Relaxed structures from a DFT study of an O vacancy in amorphous In-Ga oxide (In:Ga = 1:2)

They can include metastable forms and reference structures, such as a clean host or a free molecule. Learned potentials proposed many of the starting structures, and made any amorphous part.

A periodic cell (Ga48In24O107, charge +2), relaxed in r2SCAN:
179
Lattice="13.0972 0 0 0 13.0972 0 0 0 13.0972" pbc="T T T"
O 10.646 9.481 0.014
O 1.011 5.949 0.143
Ga 10.22 11.257 0.342
O 3.162 9.081 0.368
O 8.348 10.846 0.363
O 0.623 10.5 0.541
Ga 12.982 1.77 0.601
In 4.588 0.095 0.78
Ga 2.723 3.246 0.803
O 11.116 12.836 0.774
Ga 8.726 6.168 0.893
O 3.976 6.01 1.025
O 5.705 11.444 1.092
O 7.05 5.481 1.205
O 12.702 8.109 1.216
O 6.402 1.275 1.345
Ga 11.181 4.239 1.288
O 3.316 1.626 1.5
O 11.509 2.458 1.528
O 0.69 0.496 1.64
O 9.123 7.853 1.635
In 9.848 1.18 1.845
O 9.474 4.719 1.773
Ga 0.228 6.475 1.772
Ga 7.155 10.687 1.858
In 12.754 11.813 2.02
In 1.742 9.159 2.088
O 2.521 4.118 2.446
O 12.554 4.924 2.375
In 11.012 8.711 2.366
O 6.755 8.968 2.397
O 10.855 10.839 2.358
O 3.3 12.209 2.417
Ga 2.259 0.587 2.588
O 1.775 7.071 2.576
Ga 3.21 5.883 2.664
Ga 7.802 4.684 2.809
Ga 6.684 1.956 3.011
O 8.564 2.351 3.16
O 8.033 11.614 3.203
O 6.296 3.741 3.266
Ga 8.177 8.141 3.321
O 3.433 9.371 3.28
O 0.585 10.363 3.345
O 11.728 7.182 3.547
O 8.235 6.223 3.742
O 9.997 0.199 3.751
In 5.159 8.367 3.803
Ga 3.743 11.105 3.805
Ga 9.837 11.388 3.888
O 4.459 6.29 3.955
O 0.304 2.808 4.106
Ga 2.191 3.238 4.077
Ga 12.939 4.598 4.147
O 9.559 9.321 4.052
O 12.884 12.732 4.08
O 5.484 10.854 4.214
O 6.138 0.82 4.339
O 2.247 1.222 4.306
Ga 6.701 12.14 4.398
Ga 12.617 1.305 4.815
Ga 9.266 1.585 4.787
O 3.882 3.058 4.806
O 1.566 4.953 4.823
O 7.043 8.12 4.858
Ga 0.787 11.367 4.894
In 5.305 4.551 4.986
O 10.964 2.293 5.144
Ga 11.152 6.787 5.206
O 2.63 11.521 5.269
O 11.718 5.024 5.429
Ga 3.575 1.422 5.604
Ga 7.873 6.521 5.666
O 10.584 11.347 5.683
O 7.165 4.84 5.853
O 4.805 8.778 5.889
O 9.569 7.134 6.076
O 1.995 7.924 6.066
O 7.422 12.363 6.057
O 8.152 1.941 6.169
In 10.06 9.316 6.219
O 11.928 8.1 6.289
O 4.503 0.079 6.423
Ga 10.971 3.622 6.419
O 12.917 0.624 6.541
Ga 6.478 0.924 6.489
In 2.414 5.88 6.508
Ga 6.503 8.973 6.545
O 0.32 10.585 6.491
Ga 0.459 8.763 6.595
O 5.809 2.661 6.82
O 4.32 5.131 6.766
Ga 11.416 12.488 6.919
Ga 3.426 8.722 7.001
O 8.124 9.809 6.96
Ga 3.278 11.895 7.041
O 2.583 2.115 7.109
Ga 7.609 3.578 7.237
O 9.475 4.326 7.181
O 7.047 7.332 7.271
O 10.424 0.815 7.612
Ga 7.409 11.459 7.7
Ga 1.2 1.091 7.785
O 12.027 3.192 7.871
O 3.282 10.273 7.987
In 4.233 3.172 8.069
O 6.017 10.253 8.111
O 1.874 12.516 8.061
O 1.529 5.027 8.213
O 6.658 0.123 8.28
O 3.555 7.374 8.274
O 10.306 9.225 8.315
O 11.72 5.877 8.396
In 5.556 6.226 8.381
O 0.67 8.706 8.512
Ga 9.862 5.388 8.619
O 11.894 11.842 8.583
O 7.263 4.984 8.666
Ga 12.929 4.555 8.767
In 0.626 10.914 8.841
Ga 11.584 1.621 8.866
O 7.89 2.621 8.898
In 8.293 8.403 8.923
In 8.723 0.792 8.985
O 8.718 11.76 9.043
In 11.725 7.883 9.159
O 0.271 1.468 9.338
O 4.384 4.792 9.39
Ga 4.851 10.518 9.514
O 9.682 6.965 9.572
O 4.243 12.319 9.614
O 4.82 2.016 9.69
O 6.54 7.599 9.715
Ga 2.627 4.945 9.813
In 2.305 8.145 9.818
In 10.489 10.791 9.795
Ga 5.697 0.425 9.936
Ga 7.775 3.982 10.142
O 10.366 1.4 10.209
O 2.401 3.22 10.324
O 9.623 4.495 10.29
O 12.103 9.646 10.412
O 13.01 4.077 10.562
O 4.122 9.127 10.594
O 1.641 11.163 10.646
O 8.756 9.601 10.702
O 7.409 0.452 10.837
O 1.87 6.277 10.765
Ga 2.878 12.51 10.874
Ga 0.852 2.297 11.034
O 5.97 10.948 11.026
Ga 3.822 2.284 11.249
O 11.966 6.893 11.153
Ga 5.58 7.928 11.153
In 7.915 11.524 11.22
Ga 10.298 5.9 11.336
O 2.341 1.04 11.423
O 4.606 6.483 11.637
O 10.062 12.01 11.608
O 1.41 8.637 11.674
O 6.935 3.748 11.77
Ga 13.076 5.438 11.824
Ga 10.644 0.754 11.927
O 5.095 0.954 11.994
O 12.437 1.354 11.995
O 8.953 6.712 12.28
In 12.476 8.815 12.303
Ga 1.981 10.331 12.373
In 7.107 1.765 12.51
O 3.395 11.658 12.506
O 4.031 3.559 12.641
O 6.434 8.634 12.615
In 8.589 8.773 12.645
O 11.381 5.023 12.745
In 2.79 7.022 12.705
In 4.939 10.157 12.771
In 5.5 5.069 12.93
O 9.177 1.42 12.981
O 1.1 3.001 13.023

A periodic cell (Ga48In24O107, charge +2), relaxed in HSE06:
179
Lattice="13.0972 0 0 0 13.0972 0 0 0 13.0972" pbc="T T T"
O 10.639 9.48 0.023
O 0.991 5.951 0.129
O 3.164 9.057 0.342
Ga 10.222 11.252 0.327
O 8.352 10.852 0.36
O 0.639 10.478 0.546
Ga 12.977 1.763 0.608
In 4.601 0.108 0.785
Ga 2.725 3.247 0.801
O 11.12 12.811 0.783
Ga 8.718 6.193 0.904
O 3.943 5.973 0.987
O 5.709 11.452 1.073
O 7.038 5.495 1.178
O 12.667 8.087 1.206
O 6.394 1.295 1.34
Ga 11.151 4.235 1.32
O 3.305 1.621 1.48
O 11.498 2.456 1.528
O 9.108 7.872 1.644
O 0.68 0.489 1.652
O 9.449 4.742 1.797
Ga 0.224 6.474 1.766
In 9.867 1.149 1.851
Ga 7.156 10.704 1.855
In 12.768 11.795 2.021
In 1.773 9.161 2.072
O 2.524 4.12 2.447
O 12.538 4.932 2.385
In 10.999 8.707 2.359
O 6.751 8.994 2.411
O 10.885 10.822 2.378
O 3.322 12.232 2.409
Ga 2.261 0.591 2.579
Ga 3.214 5.889 2.639
O 1.777 7.079 2.552
Ga 7.757 4.743 2.796
Ga 6.712 1.953 3.009
O 8.584 2.286 3.147
O 8.043 11.621 3.201
O 6.325 3.736 3.282
Ga 8.17 8.176 3.336
O 3.46 9.382 3.253
O 0.635 10.376 3.324
O 11.706 7.191 3.539
O 8.189 6.262 3.734
O 10.029 0.18 3.763
In 5.166 8.381 3.815
Ga 3.758 11.115 3.783
O 4.483 6.298 3.906
Ga 9.855 11.377 3.895
O 0.306 2.803 4.122
Ga 2.196 3.246 4.076
O 9.551 9.337 4.066
O 12.909 12.729 4.092
Ga 12.935 4.586 4.153
O 5.49 10.875 4.207
O 6.168 0.822 4.339
O 2.277 1.249 4.287
Ga 6.717 12.143 4.401
Ga 12.615 1.298 4.824
Ga 9.277 1.57 4.781
O 3.887 3.084 4.816
O 1.556 4.947 4.832
O 7.036 8.149 4.873
Ga 0.812 11.358 4.881
In 5.302 4.575 4.977
O 10.964 2.289 5.162
Ga 11.147 6.797 5.197
O 2.649 11.536 5.242
O 11.708 5.03 5.421
Ga 3.586 1.444 5.603
Ga 7.859 6.537 5.668
O 10.59 11.335 5.702
O 7.157 4.851 5.846
O 4.798 8.789 5.891
O 9.56 7.146 6.048
O 1.982 7.893 6.103
O 7.419 12.354 6.067
O 8.162 1.941 6.159
In 10.048 9.315 6.233
O 11.92 8.114 6.268
O 4.508 0.096 6.413
Ga 10.959 3.634 6.418
Ga 6.496 0.925 6.489
In 2.402 5.857 6.518
O 0.365 10.569 6.475
O 12.911 0.635 6.555
Ga 0.449 8.749 6.613
Ga 6.492 8.974 6.565
O 4.316 5.156 6.747
O 5.822 2.656 6.83
Ga 11.425 12.475 6.935
Ga 3.42 8.717 7.001
O 8.119 9.794 7.004
Ga 3.293 11.898 7.007
O 2.599 2.128 7.115
Ga 7.605 3.583 7.229
O 9.47 4.348 7.184
O 7.033 7.327 7.271
O 10.435 0.786 7.643
Ga 7.408 11.46 7.711
Ga 1.209 1.106 7.781
O 11.994 3.214 7.889
O 3.261 10.283 7.958
O 1.895 12.537 8.026
In 4.259 3.164 8.071
O 5.996 10.276 8.098
O 1.515 5.026 8.222
O 6.668 0.127 8.287
O 3.567 7.393 8.285
O 10.304 9.208 8.322
O 11.723 5.891 8.42
In 5.545 6.23 8.382
O 0.661 8.724 8.527
Ga 9.879 5.383 8.63
O 11.92 11.786 8.574
O 7.208 4.951 8.666
Ga 12.921 4.56 8.784
In 0.684 10.931 8.786
Ga 11.582 1.631 8.869
O 7.925 2.62 8.884
In 8.296 8.399 8.931
In 8.729 0.788 9
O 8.723 11.761 9.051
In 11.71 7.883 9.195
O 0.272 1.487 9.327
O 4.362 4.788 9.357
Ga 4.86 10.524 9.522
O 9.668 6.957 9.572
O 4.248 12.315 9.632
O 4.82 2.014 9.696
O 6.532 7.616 9.7
Ga 2.618 4.936 9.813
In 2.307 8.15 9.813
In 10.496 10.779 9.792
Ga 5.697 0.425 9.94
Ga 7.761 3.966 10.131
O 10.371 1.398 10.214
O 9.6 4.505 10.294
O 2.398 3.224 10.351
O 12.045 9.594 10.451
O 13.016 4.079 10.573
O 4.125 9.133 10.585
O 1.632 11.163 10.625
O 8.749 9.604 10.702
O 7.407 0.446 10.843
O 1.923 6.298 10.755
Ga 2.877 12.497 10.882
Ga 0.857 2.288 11.043
O 5.98 10.946 11.026
Ga 5.587 7.938 11.148
O 11.943 6.86 11.174
In 7.919 11.522 11.209
Ga 3.822 2.273 11.253
Ga 10.269 5.9 11.345
O 2.344 1.032 11.408
O 4.639 6.487 11.644
O 10.066 12.006 11.6
O 1.395 8.636 11.661
O 6.937 3.723 11.765
Ga 10.642 0.75 11.927
Ga 13.015 5.401 11.865
O 5.098 0.945 11.998
O 12.433 1.351 12.005
O 8.954 6.733 12.298
In 12.469 8.791 12.315
Ga 1.973 10.314 12.355
In 7.115 1.754 12.514
O 3.383 11.633 12.498
O 4.039 3.543 12.644
O 6.437 8.656 12.603
In 8.587 8.789 12.643
In 2.787 7.006 12.677
O 11.338 4.995 12.763
In 4.936 10.163 12.768
In 5.493 5.058 12.912
O 9.178 1.389 12.994
O 1.099 2.987 13.034

A periodic cell (Ga48In24O107, charge +2), relaxed in r2SCAN:
179
Lattice="13.0972 0 0 0 13.0972 0 0 0 13.0972" pbc="T T T"
O 1.033 5.917 0.115
Ga 10.222 11.255 0.344
O 3.172 9.077 0.368
O 8.349 10.843 0.383
Ga 12.993 1.746 0.578
O 0.636 10.474 0.573
In 4.602 0.091 0.785
Ga 2.723 3.236 0.792
O 11.114 12.837 0.776
Ga 8.741 6.142 0.877
O 3.995 6.006 1.049
O 5.705 11.433 1.123
Ga 11.217 4.238 1.241
O 7.075 5.452 1.217
O 12.611 8.051 1.174
O 6.414 1.283 1.333
O 3.327 1.625 1.5
O 11.54 2.461 1.516
O 0.706 0.477 1.619
O 9.154 7.823 1.638
O 9.507 4.687 1.719
Ga 0.249 6.474 1.716
In 9.856 1.211 1.833
Ga 7.161 10.675 1.881
In 12.751 11.808 2.018
In 1.772 9.19 2.101
O 2.496 4.121 2.426
O 12.521 4.98 2.377
In 11.038 8.684 2.431
O 6.772 8.951 2.414
O 10.856 10.826 2.356
O 3.31 12.207 2.429
O 1.786 7.097 2.515
Ga 2.264 0.584 2.582
Ga 3.197 5.878 2.671
Ga 7.869 4.619 2.812
Ga 6.663 1.974 3
O 8.557 2.415 3.144
O 8.036 11.606 3.22
O 6.295 3.759 3.269
Ga 8.196 8.084 3.314
O 3.456 9.383 3.296
O 0.588 10.37 3.353
O 9.965 0.227 3.73
O 8.337 6.154 3.747
O 11.871 7.282 3.713
In 5.165 8.344 3.8
Ga 3.768 11.117 3.825
Ga 9.837 11.402 3.874
O 4.425 6.292 3.973
O 9.571 9.279 4.029
O 0.295 2.853 4.122
Ga 2.175 3.256 4.066
Ga 12.94 4.655 4.141
O 12.881 12.752 4.066
O 6.102 0.834 4.303
O 2.23 1.238 4.293
O 5.502 10.867 4.251
Ga 6.711 12.167 4.408
Ga 12.624 1.327 4.807
Ga 9.255 1.616 4.777
O 3.858 3.082 4.811
O 1.58 5.005 4.786
O 7.039 8 4.83
Ga 0.789 11.39 4.889
In 5.303 4.56 4.979
O 10.963 2.302 5.133
Ga 11.222 6.816 5.322
O 2.633 11.537 5.274
O 11.748 5.038 5.463
Ga 3.56 1.435 5.589
O 10.608 11.347 5.647
Ga 7.927 6.494 5.664
O 7.137 4.871 5.888
O 4.854 8.764 5.893
O 8.136 1.999 6.144
O 9.596 7.15 6.098
O 2.027 7.958 6.066
O 7.424 12.484 6.05
In 10.006 9.334 6.202
O 4.497 0.107 6.421
Ga 10.98 3.623 6.415
O 12.921 0.618 6.527
Ga 6.456 0.962 6.504
In 2.428 5.902 6.492
O 11.94 8.087 6.528
Ga 6.566 8.975 6.49
O 0.307 10.603 6.475
Ga 0.497 8.796 6.612
O 8.065 10.017 6.569
O 5.793 2.686 6.823
O 4.329 5.151 6.761
Ga 11.412 12.491 6.897
Ga 3.475 8.728 7.009
Ga 3.288 11.914 7.044
O 2.571 2.104 7.108
Ga 7.616 3.587 7.234
O 9.479 4.331 7.162
O 7.134 7.396 7.315
O 10.418 0.817 7.593
Ga 7.441 11.469 7.645
Ga 1.197 1.068 7.783
O 12.041 3.176 7.856
O 3.451 10.301 7.967
In 4.213 3.164 8.078
O 1.868 12.488 8.07
O 1.536 5.04 8.193
O 6.643 0.113 8.282
O 3.579 7.383 8.28
O 10.115 9.237 8.301
O 6.232 10.128 8.251
O 11.701 5.848 8.383
In 5.576 6.218 8.353
O 0.742 8.759 8.52
Ga 9.839 5.374 8.622
O 11.858 11.826 8.563
Ga 12.936 4.55 8.742
O 7.3 4.995 8.654
Ga 11.58 1.615 8.853
O 7.883 2.622 8.894
In 0.584 10.922 8.884
In 8.717 0.792 8.979
In 11.675 7.892 9.035
In 8.222 8.363 9.025
O 8.715 11.765 9.021
O 0.266 1.442 9.332
O 4.392 4.794 9.379
Ga 4.909 10.505 9.507
O 9.698 6.959 9.578
O 4.261 12.303 9.616
O 4.832 2.014 9.69
Ga 2.634 4.949 9.801
O 6.543 7.451 9.804
In 2.321 8.145 9.833
In 10.447 10.782 9.787
Ga 5.701 0.419 9.941
Ga 7.772 3.984 10.141
O 10.363 1.401 10.195
O 2.414 3.215 10.297
O 9.619 4.488 10.294
O 12.075 9.619 10.33
O 13.027 4.066 10.533
O 4.143 9.121 10.593
O 8.73 9.603 10.734
O 1.635 11.163 10.665
O 7.418 0.456 10.835
O 1.86 6.271 10.753
Ga 2.897 12.495 10.877
Ga 0.86 2.291 11.014
O 11.986 6.896 11.096
O 5.964 10.969 11.061
Ga 3.828 2.28 11.243
Ga 5.554 7.899 11.185
In 7.909 11.529 11.234
Ga 10.316 5.912 11.314
O 2.351 1.033 11.4
O 10.052 12.016 11.601
O 4.573 6.461 11.662
O 1.397 8.634 11.686
O 6.929 3.751 11.765
Ga 0.008 5.457 11.766
Ga 10.641 0.755 11.912
O 5.099 0.946 11.993
O 12.438 1.34 11.977
O 8.972 6.714 12.275
In 12.444 8.777 12.251
Ga 1.976 10.324 12.387
In 7.112 1.771 12.501
O 3.394 11.653 12.518
O 4.033 3.555 12.637
O 6.429 8.622 12.628
O 11.417 5.029 12.705
In 2.794 7.016 12.731
In 8.592 8.768 12.678
In 4.946 10.157 12.784
O 9.186 1.437 12.97
O 1.109 2.978 13.003
In 5.505 5.06 12.953
O 10.647 9.5 13.056

A periodic cell (Ga48In24O107, charge +2), relaxed in HSE06:
179
Lattice="13.0972 0 0 0 13.0972 0 0 0 13.0972" pbc="T T T"
O 1.016 5.91 0.1
O 3.181 9.05 0.338
Ga 10.228 11.251 0.32
O 8.356 10.85 0.38
Ga 12.986 1.736 0.584
O 0.663 10.44 0.603
In 4.615 0.107 0.796
Ga 2.72 3.237 0.793
O 11.122 12.809 0.786
Ga 8.739 6.174 0.884
O 3.96 5.967 1.013
O 12.512 7.985 1.135
O 5.712 11.445 1.102
O 7.061 5.484 1.188
O 6.401 1.31 1.327
Ga 11.185 4.234 1.278
O 3.312 1.621 1.484
O 11.53 2.458 1.518
O 0.695 0.467 1.627
O 9.148 7.849 1.643
O 9.475 4.71 1.742
Ga 0.243 6.473 1.7
In 9.878 1.172 1.839
Ga 7.164 10.696 1.877
In 12.767 11.785 2.022
In 1.824 9.205 2.092
O 2.492 4.126 2.429
O 12.495 5.001 2.397
In 11.034 8.672 2.447
O 6.77 8.979 2.426
O 10.889 10.8 2.366
O 3.333 12.231 2.43
O 1.782 7.113 2.479
Ga 2.262 0.586 2.575
Ga 3.194 5.888 2.645
Ga 7.817 4.7 2.793
Ga 6.701 1.971 2.997
O 8.581 2.329 3.131
O 8.051 11.62 3.215
O 6.332 3.756 3.286
Ga 8.189 8.123 3.322
O 3.495 9.401 3.276
O 0.639 10.378 3.34
O 10.012 0.202 3.747
O 8.305 6.201 3.737
O 11.883 7.327 3.754
In 5.175 8.354 3.811
Ga 3.792 11.134 3.815
O 4.449 6.3 3.918
Ga 9.858 11.387 3.873
O 9.565 9.298 4.035
O 0.298 2.852 4.144
Ga 2.179 3.267 4.068
O 12.917 12.753 4.074
Ga 12.938 4.649 4.151
O 6.126 0.84 4.299
O 2.26 1.267 4.275
O 5.518 10.892 4.25
Ga 6.734 12.178 4.412
Ga 12.621 1.32 4.816
Ga 9.268 1.595 4.771
O 3.862 3.112 4.824
O 1.572 5.005 4.798
O 7.032 8.024 4.841
Ga 0.816 11.382 4.88
In 5.301 4.587 4.97
O 10.964 2.297 5.149
Ga 11.235 6.831 5.347
O 2.655 11.549 5.258
O 11.739 5.043 5.461
Ga 3.572 1.459 5.587
Ga 7.917 6.518 5.667
O 10.621 11.328 5.659
O 7.132 4.891 5.879
O 4.85 8.778 5.892
O 8.144 2.007 6.129
O 9.593 7.173 6.072
O 2.024 7.935 6.101
O 7.428 12.495 6.059
In 9.975 9.341 6.209
O 4.5 0.128 6.415
Ga 10.97 3.631 6.414
O 12.915 0.623 6.54
Ga 6.472 0.971 6.505
In 2.419 5.886 6.503
Ga 6.557 8.988 6.505
O 0.337 10.59 6.456
O 11.946 8.074 6.586
Ga 0.501 8.79 6.637
O 8.048 10.035 6.562
O 4.332 5.192 6.738
O 5.802 2.689 6.831
Ga 11.423 12.471 6.91
Ga 3.478 8.725 7.016
Ga 3.303 11.919 7.02
O 2.586 2.11 7.117
Ga 7.613 3.594 7.221
O 9.474 4.348 7.163
O 7.13 7.405 7.319
O 10.428 0.784 7.617
Ga 7.442 11.478 7.652
Ga 1.205 1.073 7.779
O 12.014 3.188 7.869
O 3.464 10.315 7.946
O 1.881 12.495 8.042
In 4.235 3.147 8.085
O 1.521 5.041 8.2
O 6.227 10.143 8.248
O 6.648 0.118 8.29
O 3.598 7.401 8.294
O 10.074 9.225 8.298
O 11.695 5.842 8.404
In 5.562 6.221 8.351
O 0.776 8.8 8.533
Ga 9.848 5.354 8.636
O 11.873 11.77 8.558
O 7.251 4.968 8.651
Ga 12.93 4.547 8.756
Ga 11.58 1.616 8.85
O 7.909 2.62 8.877
In 0.625 10.938 8.856
In 8.721 0.789 8.992
In 11.64 7.882 9.021
In 8.214 8.345 9.037
O 8.719 11.77 9.026
O 0.267 1.452 9.321
O 4.369 4.787 9.34
Ga 4.91 10.51 9.506
O 9.685 6.945 9.571
O 4.258 12.3 9.636
O 4.832 2.009 9.701
Ga 2.625 4.94 9.801
O 6.528 7.456 9.793
In 2.328 8.15 9.835
In 10.444 10.762 9.781
Ga 5.698 0.413 9.948
Ga 7.75 3.966 10.13
O 10.366 1.405 10.194
O 2.411 3.216 10.321
O 9.589 4.492 10.302
O 12.017 9.543 10.325
O 13.034 4.059 10.542
O 4.145 9.127 10.588
O 1.913 6.291 10.747
O 8.714 9.605 10.727
O 1.616 11.17 10.664
O 7.414 0.451 10.842
Ga 2.895 12.482 10.896
Ga 0.865 2.278 11.021
O 11.965 6.846 11.106
O 5.969 10.973 11.058
Ga 5.557 7.91 11.184
In 7.909 11.527 11.219
Ga 3.826 2.268 11.252
Ga 10.29 5.904 11.322
O 2.352 1.026 11.392
O 10.053 12.015 11.586
O 4.601 6.463 11.671
O 1.371 8.633 11.678
O 6.926 3.726 11.761
Ga 13.044 5.408 11.807
Ga 10.635 0.754 11.905
O 5.099 0.936 12
O 12.431 1.334 11.984
In 12.417 8.723 12.234
O 8.979 6.738 12.287
Ga 1.963 10.303 12.378
In 7.119 1.758 12.506
O 3.379 11.628 12.52
O 4.037 3.54 12.642
O 6.434 8.649 12.613
O 11.374 4.99 12.724
In 2.789 6.998 12.702
In 8.594 8.789 12.672
In 4.945 10.168 12.777
In 5.496 5.049 12.936
O 9.189 1.404 12.984
O 1.105 2.964 13.013
O 10.642 9.511 13.019

A periodic cell (Ga48In24O107, charge +2), relaxed in r2SCAN:
179
Lattice="13.0972 0 0 0 13.0972 0 0 0 13.0972" pbc="T T T"
O 10.642 9.476 0.005
In 5.11 5.292 0.075
O 0.857 6.045 0.253
Ga 10.21 11.234 0.345
O 3.084 9.182 0.412
O 8.341 10.855 0.407
O 0.577 10.598 0.519
Ga 12.977 1.836 0.603
In 4.597 0.128 0.742
O 11.133 12.831 0.734
Ga 2.681 3.248 0.852
O 6.898 5.493 1.012
O 5.718 11.498 1.094
O 3.686 6.224 1.188
O 12.745 8.25 1.247
O 6.378 1.375 1.303
Ga 11.092 4.236 1.271
O 3.305 1.614 1.436
O 9.225 4.401 1.44
O 0.677 0.541 1.611
O 11.51 2.47 1.567
O 9.129 8.017 1.671
In 9.905 1.119 1.899
Ga 0.027 6.581 1.938
Ga 7.166 10.768 1.91
In 12.759 11.851 2.024
In 1.693 9.173 2.138
In 10.961 8.789 2.309
O 12.431 4.919 2.423
O 10.852 10.911 2.366
O 3.272 12.192 2.357
Ga 2.243 0.582 2.534
O 2.526 4.071 2.526
O 6.723 9.056 2.452
Ga 7.807 4.965 2.623
O 1.59 7.11 2.777
Ga 6.714 2.074 2.944
Ga 2.981 5.9 2.854
O 8.554 2.11 3.202
O 6.447 3.877 3.232
O 8.029 11.754 3.246
Ga 8.205 8.189 3.279
O 3.424 9.377 3.306
O 0.607 10.431 3.376
O 11.789 7.261 3.479
O 8.41 6.264 3.702
In 5.157 8.384 3.818
Ga 3.745 11.122 3.758
O 10.178 0.184 3.854
O 4.428 6.336 3.938
Ga 9.85 11.393 3.941
O 5.85 0.876 4.106
Ga 13.042 4.556 4.136
O 9.576 9.388 4.078
O 13.039 12.828 4.054
O 2.525 1.236 4.217
O 0.424 2.785 4.245
Ga 2.307 3.188 4.236
O 5.477 10.946 4.231
Ga 6.667 12.25 4.433
Ga 9.306 1.543 4.843
O 4.062 3.12 4.819
O 1.689 5.002 4.797
O 7.064 8.018 4.833
Ga 12.581 1.317 4.853
In 5.374 4.695 4.938
Ga 0.86 11.45 4.905
Ga 4.201 1.295 5.015
O 10.981 2.361 5.134
Ga 11.275 6.853 5.167
O 2.705 11.616 5.255
O 11.85 5.089 5.419
Ga 7.998 6.54 5.645
O 10.647 11.361 5.727
O 7.18 4.94 5.895
O 4.896 8.797 5.913
O 9.679 7.155 6.038
O 2.069 8.007 6.077
O 7.359 12.57 6.075
O 8.147 2.007 6.15
In 10.038 9.347 6.233
O 11.984 8.188 6.276
Ga 11.042 3.701 6.389
O 4.59 0.237 6.467
In 2.469 5.957 6.548
Ga 6.614 8.981 6.507
O 8.074 10.084 6.523
O 0.425 10.662 6.507
O 12.901 0.643 6.569
Ga 0.523 8.837 6.59
O 4.391 5.23 6.737
Ga 6.52 1.01 6.789
O 5.881 2.738 6.922
Ga 3.506 8.803 7.023
Ga 3.332 12.053 7.008
Ga 11.427 12.514 6.964
O 2.451 2.37 7.088
O 9.526 4.402 7.11
Ga 7.669 3.618 7.214
O 7.215 7.426 7.353
O 10.426 0.835 7.659
Ga 7.464 11.458 7.666
Ga 1.235 1.222 7.752
O 12.037 3.262 7.884
O 3.471 10.408 7.937
In 4.145 3.146 8.003
O 1.933 12.636 8.05
O 1.557 5.147 8.249
O 11.797 5.963 8.337
In 5.627 6.181 8.34
O 3.582 7.438 8.284
O 10.135 9.214 8.329
O 6.262 10.118 8.288
O 6.695 0.073 8.409
Ga 9.961 5.456 8.537
O 0.707 8.8 8.508
O 11.884 11.8 8.598
O 7.377 4.973 8.662
Ga 12.972 4.616 8.78
In 0.682 11.026 8.79
Ga 11.59 1.691 8.884
O 7.997 2.569 8.863
In 8.786 0.72 9.108
In 11.733 7.943 9.122
In 8.213 8.341 9.128
O 8.732 11.698 9.059
O 0.274 1.497 9.338
O 4.391 4.796 9.346
Ga 4.908 10.548 9.509
O 9.741 6.968 9.584
O 4.285 12.351 9.634
O 4.845 2.055 9.678
Ga 2.663 5.019 9.845
In 2.295 8.166 9.821
In 10.472 10.762 9.822
O 6.511 7.384 9.854
Ga 5.706 0.454 10.044
Ga 8.031 3.943 10.051
O 9.833 4.492 10.181
O 10.409 1.412 10.264
O 2.409 3.303 10.382
O 12.069 9.617 10.399
O 13.011 4.104 10.565
O 4.112 9.163 10.569
O 1.63 11.229 10.633
O 1.809 6.311 10.793
Ga 2.886 12.555 10.847
O 7.459 0.4 10.902
O 8.724 9.492 10.868
Ga 0.856 2.328 11.018
O 5.946 10.973 11.088
Ga 3.833 2.352 11.23
O 12.007 6.913 11.164
Ga 5.468 7.916 11.173
Ga 10.369 5.963 11.265
In 7.91 11.426 11.317
O 2.374 1.092 11.41
O 10.058 11.99 11.606
O 4.38 6.561 11.715
O 1.392 8.725 11.665
O 7.497 3.774 11.845
Ga 13.061 5.421 11.884
Ga 10.699 0.717 11.97
O 5.152 1.042 11.973
O 12.475 1.378 12.002
O 8.897 6.52 12.215
In 12.46 8.841 12.306
Ga 1.948 10.431 12.395
In 7.217 1.715 12.537
O 3.404 11.716 12.491
O 6.339 8.592 12.646
O 4.018 3.602 12.699
O 11.343 4.975 12.72
In 2.566 7.156 12.757
In 8.519 8.574 12.844
In 4.914 10.172 12.819
O 9.244 1.405 13.026
O 1.082 3.083 13.037
Ga 8.298 5.012 13.02
